Relaxed structures: Ca3PBr3

A uniaxial stress strained Ca3PBr3 along [001]. Positive strain is tensile. Indices refer to the conventional cell of the ordered crystal (Pm-3m). The atoms and the rest of the lattice relaxed, so that the only stress is the imposed one.

Ca3PBr3 (Pm-3m), relaxed in WC (SIESTA):
{"group": "Pm-3m", "cell": {"a": 5.811}, "sites": [["Br", "3d", 0, 0, 0.5], ["Ca", "3c", 0, 0.5, 0.5], ["P", "1b", 0.5, 0.5, 0.5]]}

Ca3PBr3 (Pm-3m), -0.5% uniaxial strain along [001], relaxed in r2SCAN (our DFT code):
{"group": "P4/mmm", "cell": {"a": 5.869, "c": 5.836}, "sites": [["Br", "1b", 0, 0, 0.5], ["Br", "2f", 0, 0.5, 0], ["Ca", "1c", 0.5, 0.5, 0], ["Ca", "2e", 0, 0.5, 0.5], ["P", "1d", 0.5, 0.5, 0.5]]}

Ca3PBr3 (Pm-3m), -0.5% uniaxial strain along [001], relaxed in PBEsol (VASP):
{"group": "P4/mmm", "cell": {"a": 5.807, "c": 5.775}, "sites": [["Br", "1b", 0, 0, 0.5], ["Br", "2f", 0, 0.5, 0], ["Ca", "1c", 0.5, 0.5, 0], ["Ca", "2e", 0, 0.5, 0.5], ["P", "1d", 0.5, 0.5, 0.5]]}

Ca3PBr3 (Pm-3m), -0.5% uniaxial strain along [001], relaxed in LDA (our DFT code):
{"group": "P4/mmm", "cell": {"a": 5.714, "c": 5.683}, "sites": [["Br", "1b", 0, 0, 0.5], ["Br", "2f", 0, 0.5, 0], ["Ca", "1c", 0.5, 0.5, 0], ["Ca", "2e", 0, 0.5, 0.5], ["P", "1d", 0.5, 0.5, 0.5]]}

Ca3PBr3 (Pm-3m), -0.5% uniaxial strain along [001], relaxed in WC (SIESTA):
{"group": "P4/mmm", "cell": {"a": 5.815, "c": 5.782}, "sites": [["Br", "1b", 0, 0, 0.5], ["Br", "2f", 0, 0.5, 0], ["Ca", "1c", 0.5, 0.5, 0], ["Ca", "2e", 0, 0.5, 0.5], ["P", "1d", 0.5, 0.5, 0.5]]}

Ca3PBr3 (Pm-3m), -1% uniaxial strain along [001], relaxed in r2SCAN (our DFT code):
{"group": "P4/mmm", "cell": {"a": 5.872, "c": 5.806}, "sites": [["Br", "1b", 0, 0, 0.5], ["Br", "2f", 0, 0.5, 0], ["Ca", "1c", 0.5, 0.5, 0], ["Ca", "2e", 0, 0.5, 0.5], ["P", "1d", 0.5, 0.5, 0.5]]}

Ca3PBr3 (Pm-3m), -1% uniaxial strain along [001], relaxed in PBEsol (VASP):
{"group": "P4/mmm", "cell": {"a": 5.81, "c": 5.746}, "sites": [["Br", "1b", 0, 0, 0.5], ["Br", "2f", 0, 0.5, 0], ["Ca", "1c", 0.5, 0.5, 0], ["Ca", "2e", 0, 0.5, 0.5], ["P", "1d", 0.5, 0.5, 0.5]]}

Ca3PBr3 (Pm-3m), -1% uniaxial strain along [001], relaxed in LDA (our DFT code):
{"group": "P4/mmm", "cell": {"a": 5.717, "c": 5.654}, "sites": [["Br", "1b", 0, 0, 0.5], ["Br", "2f", 0, 0.5, 0], ["Ca", "1c", 0.5, 0.5, 0], ["Ca", "2e", 0, 0.5, 0.5], ["P", "1d", 0.5, 0.5, 0.5]]}

Ca3PBr3 (Pm-3m), -1% uniaxial strain along [001], relaxed in WC (SIESTA):
{"group": "P4/mmm", "cell": {"a": 5.818, "c": 5.753}, "sites": [["Br", "1b", 0, 0, 0.5], ["Br", "2f", 0, 0.5, 0], ["Ca", "1c", 0.5, 0.5, 0], ["Ca", "2e", 0, 0.5, 0.5], ["P", "1d", 0.5, 0.5, 0.5]]}

Ca3PBr3 (Pm-3m), -1.5% uniaxial strain along [001], relaxed in r2SCAN (our DFT code):
{"group": "P4/mmm", "cell": {"a": 5.876, "c": 5.777}, "sites": [["Br", "1b", 0, 0, 0.5], ["Br", "2f", 0, 0.5, 0], ["Ca", "1c", 0.5, 0.5, 0], ["Ca", "2e", 0, 0.5, 0.5], ["P", "1d", 0.5, 0.5, 0.5]]}

Ca3PBr3 (Pm-3m), -1.5% uniaxial strain along [001], relaxed in PBEsol (VASP):
{"group": "P4/mmm", "cell": {"a": 5.814, "c": 5.717}, "sites": [["Br", "1b", 0, 0, 0.5], ["Br", "2f", 0, 0.5, 0], ["Ca", "1c", 0.5, 0.5, 0], ["Ca", "2e", 0, 0.5, 0.5], ["P", "1d", 0.5, 0.5, 0.5]]}

Ca3PBr3 (Pm-3m), -1.5% uniaxial strain along [001], relaxed in LDA (our DFT code):
{"group": "P4/mmm", "cell": {"a": 5.72, "c": 5.626}, "sites": [["Br", "1b", 0, 0, 0.5], ["Br", "2f", 0, 0.5, 0], ["Ca", "1c", 0.5, 0.5, 0], ["Ca", "2e", 0, 0.5, 0.5], ["P", "1d", 0.5, 0.5, 0.5]]}

Ca3PBr3 (Pm-3m), -1.5% uniaxial strain along [001], relaxed in r2SCAN+D3(BJ) (our DFT code):
{"group": "P4/mmm", "cell": {"a": 5.838, "c": 5.74}, "sites": [["Br", "1b", 0, 0, 0.5], ["Br", "2f", 0, 0.5, 0], ["Ca", "1c", 0.5, 0.5, 0], ["Ca", "2e", 0, 0.5, 0.5], ["P", "1d", 0.5, 0.5, 0.5]]}

Ca3PBr3 (Pm-3m), -1.5% uniaxial strain along [001], relaxed in WC (SIESTA):
{"group": "P4/mmm", "cell": {"a": 5.822, "c": 5.724}, "sites": [["Br", "1b", 0, 0, 0.5], ["Br", "2f", 0, 0.5, 0], ["Ca", "1c", 0.5, 0.5, 0], ["Ca", "2e", 0, 0.5, 0.5], ["P", "1d", 0.5, 0.5, 0.5]]}

Ca3PBr3 (Pm-3m), -1.5% uniaxial strain along [001], other dimensions held, relaxed in r2SCAN (our DFT code):
{"group": "P4/mmm", "cell": {"a": 5.865, "c": 5.777}, "sites": [["Br", "1b", 0, 0, 0.5], ["Br", "2f", 0, 0.5, 0], ["Ca", "1c", 0.5, 0.5, 0], ["Ca", "2e", 0, 0.5, 0.5], ["P", "1d", 0.5, 0.5, 0.5]]}

Ca3PBr3 (Pm-3m), -1.5% uniaxial strain along [001], other dimensions held, relaxed in PBEsol (VASP):
{"group": "P4/mmm", "cell": {"a": 5.804, "c": 5.717}, "sites": [["Br", "1b", 0, 0, 0.5], ["Br", "2f", 0, 0.5, 0], ["Ca", "1c", 0.5, 0.5, 0], ["Ca", "2e", 0, 0.5, 0.5], ["P", "1d", 0.5, 0.5, 0.5]]}

Ca3PBr3 (Pm-3m), -1.5% uniaxial strain along [001], other dimensions held, relaxed in LDA (our DFT code):
{"group": "P4/mmm", "cell": {"a": 5.711, "c": 5.626}, "sites": [["Br", "1b", 0, 0, 0.5], ["Br", "2f", 0, 0.5, 0], ["Ca", "1c", 0.5, 0.5, 0], ["Ca", "2e", 0, 0.5, 0.5], ["P", "1d", 0.5, 0.5, 0.5]]}

Ca3PBr3 (Pm-3m), -1.5% uniaxial strain along [001], other dimensions held, relaxed in WC (SIESTA):
{"group": "P4/mmm", "cell": {"a": 5.811, "c": 5.724}, "sites": [["Br", "1b", 0, 0, 0.5], ["Br", "2f", 0, 0.5, 0], ["Ca", "1c", 0.5, 0.5, 0], ["Ca", "2e", 0, 0.5, 0.5], ["P", "1d", 0.5, 0.5, 0.5]]}
